Relaxed surfaces of HfPd3 (Pm-3m)

Miller indices refer to the conventional cell with roughly a = 4.0 Å. A slab's termination, or an adsorbate's site, needn't be the most stable one. Unless it was free, the lattice is the bulk crystal's, which may come from another functional.

A (111) slab (7 Hf and 21 Pd atoms), relaxed in r2SCAN:
28
Lattice="5.6302 0 0 2.8151 4.8759 0 0 0 28.791" pbc="T T F"
Pd 4.236 2.445 7.505
Pd 7.025 2.445 7.505
Pd 5.63 4.861 7.505
Hf 0 0 7.626
Hf 5.63 3.251 9.654
Pd 1.408 0.813 9.826
Pd 4.223 0.813 9.826
Pd 2.815 3.251 9.826
Hf 2.815 1.625 12.107
Pd 5.63 1.63 12.105
Pd 4.227 4.061 12.105
Pd 7.034 4.061 12.105
Hf 0 0 14.396
Pd 2.815 0 14.396
Pd 1.408 2.438 14.396
Pd 4.223 2.438 14.396
Pd 1.412 0.815 16.686
Pd 4.218 0.815 16.686
Pd 2.815 3.246 16.686
Hf 5.63 3.251 16.684
Pd 5.63 1.625 18.965
Pd 4.223 4.063 18.965
Pd 7.038 4.063 18.965
Hf 2.815 1.625 19.137
Hf 0 0 21.165
Pd 2.815 0.015 21.286
Pd 1.42 2.43 21.286
Pd 4.21 2.43 21.286

A (221) slab (16 Hf and 48 Pd atoms), relaxed in r2SCAN:
64
Lattice="5.6302 0 0 0 16.8905 0 0 0 25.6163" pbc="T T F"
Pd 1.431 1.332 7.645
Pd 4.199 1.332 7.645
Pd 2.815 7.436 8.202
Pd 0 15.903 8.212
Hf 0 7.361 8.356
Hf 2.815 15.989 8.351
Pd 1.419 5.121 8.8
Pd 4.211 5.121 8.8
Pd 1.392 13.613 8.853
Pd 4.238 13.613 8.853
Pd 0 2.809 9.531
Hf 2.815 2.771 9.474
Pd 2.815 11.265 9.518
Hf 0 11.337 9.594
Pd 1.385 8.954 10.025
Pd 4.245 8.954 10.025
Pd 1.403 0.461 10.237
Pd 4.227 0.461 10.237
Hf 2.815 6.539 10.683
Hf 0 14.973 10.736
Pd 0 6.566 10.812
Pd 2.815 15.011 10.891
Pd 1.413 4.219 11.484
Pd 4.217 4.219 11.484
Pd 1.41 12.679 11.513
Pd 4.22 12.679 11.513
Hf 2.815 10.305 12.042
Hf 0 1.916 12.138
Pd 0 10.309 12.106
Pd 2.815 1.877 12.178
Pd 1.408 7.977 12.755
Pd 4.222 7.977 12.755
Pd 1.408 16.42 12.861
Pd 4.222 16.42 12.861
Pd 2.815 5.63 13.438
Hf 0 5.591 13.478
Pd 0 14.089 13.511
Hf 2.815 14.093 13.574
Pd 1.413 3.288 14.133
Pd 4.217 3.288 14.133
Pd 1.41 11.718 14.103
Pd 4.22 11.718 14.103
Pd 2.815 9.387 14.725
Pd 0 0.94 14.804
Hf 2.815 0.968 14.933
Hf 0 9.424 14.881
Pd 1.403 7.046 15.38
Pd 4.227 7.046 15.38
Pd 1.385 15.443 15.591
Pd 4.245 15.443 15.591
Hf 0 13.06 16.022
Pd 0 4.698 16.085
Hf 2.815 4.736 16.142
Pd 2.815 13.132 16.098
Pd 1.419 2.385 16.817
Pd 4.211 2.385 16.817
Pd 1.392 10.785 16.763
Pd 4.238 10.785 16.763
Hf 0 0.145 17.26
Hf 2.815 8.408 17.266
Pd 2.815 0.071 17.415
Pd 0 8.495 17.404
Pd 1.431 6.175 17.971
Pd 4.199 6.175 17.971

A (110) slab (12 Hf and 36 Pd atoms), relaxed in r2SCAN:
48
Lattice="5.6302 0 0 0 7.9623 0 0 0 31.8905" pbc="T T F"
Pd 1.381 5.972 7.63
Pd 4.25 5.972 7.63
Pd 2.815 0.021 8.965
Pd 2.815 3.96 8.965
Hf 0 4.112 8.977
Hf 0 7.831 8.977
Pd 1.38 1.991 10.227
Pd 4.25 1.991 10.227
Pd 1.415 5.972 10.386
Pd 4.215 5.972 10.386
Pd 0 0.021 11.732
Hf 2.815 0.058 11.669
Hf 2.815 3.923 11.669
Pd 0 3.96 11.732
Pd 1.408 1.991 13.133
Pd 4.222 1.991 13.133
Pd 1.412 5.972 13.147
Pd 4.218 5.972 13.147
Pd 2.815 0.001 14.536
Hf 0 3.995 14.537
Pd 2.815 3.98 14.536
Hf 0 7.949 14.537
Pd 1.405 1.991 15.94
Pd 4.225 1.991 15.94
Pd 1.41 5.972 15.95
Pd 4.22 5.972 15.95
Hf 2.815 0.014 17.353
Pd 0 3.982 17.354
Hf 2.815 3.967 17.353
Pd 0 7.961 17.354
Pd 1.403 1.991 18.743
Pd 4.227 1.991 18.743
Pd 1.407 5.972 18.757
Pd 4.223 5.972 18.757
Hf 0 4.039 20.221
Pd 2.815 4.002 20.158
Hf 0 7.904 20.221
Pd 2.815 7.941 20.158
Pd 1.4 1.991 21.505
Pd 4.23 1.991 21.505
Pd 1.435 5.972 21.664
Pd 4.195 5.972 21.664
Hf 2.815 0.131 22.913
Hf 2.815 3.85 22.913
Pd 0 4.002 22.926
Pd 0 7.942 22.926
Pd 1.434 1.991 24.26
Pd 4.196 1.991 24.26

A (211) slab (14 Hf and 42 Pd atoms), relaxed in r2SCAN:
56
Lattice="5.6302 0 0 0 13.791 0 0 0 26.377" pbc="T T F"
Pd 1.404 0.099 7.616
Pd 4.226 0.099 7.616
Hf 0 2.211 8.435
Pd 2.815 2.352 8.353
Pd 2.815 9.169 8.422
Hf 0 9.241 8.507
Pd 1.386 11.47 9.117
Pd 4.244 11.47 9.117
Pd 1.379 4.627 9.154
Pd 4.251 4.627 9.154
Pd 0 6.953 9.808
Hf 2.815 0.062 9.878
Hf 2.815 6.883 9.875
Pd 0 13.755 9.989
Pd 1.403 2.304 10.784
Pd 4.227 2.304 10.784
Pd 1.405 9.179 10.779
Pd 4.225 9.179 10.779
Hf 0 4.617 11.485
Hf 0 11.494 11.51
Pd 2.815 4.603 11.567
Pd 2.815 11.49 11.583
Pd 1.409 6.891 12.346
Pd 4.221 6.891 12.346
Pd 1.407 13.782 12.399
Pd 4.223 13.782 12.399
Pd 0 2.299 13.189
Hf 2.815 2.299 13.189
Pd 0 9.194 13.189
Hf 2.815 9.194 13.189
Pd 1.407 4.606 13.978
Pd 4.223 4.606 13.978
Pd 1.409 11.497 14.031
Pd 4.221 11.497 14.031
Pd 2.815 6.898 14.794
Pd 2.815 13.785 14.81
Hf 0 6.894 14.867
Hf 0 13.771 14.892
Pd 1.403 2.293 15.593
Pd 4.227 2.293 15.593
Pd 1.405 9.209 15.598
Pd 4.225 9.209 15.598
Pd 0 4.633 16.388
Hf 2.815 4.535 16.499
Hf 2.815 11.505 16.502
Pd 0 11.435 16.569
Pd 1.379 13.761 17.223
Pd 4.251 13.761 17.223
Pd 1.386 6.918 17.26
Pd 4.244 6.918 17.26
Hf 0 2.386 17.942
Hf 0 9.147 17.87
Pd 2.815 2.245 18.024
Pd 2.815 9.219 17.955
Pd 1.404 4.498 18.761
Pd 4.226 4.498 18.761
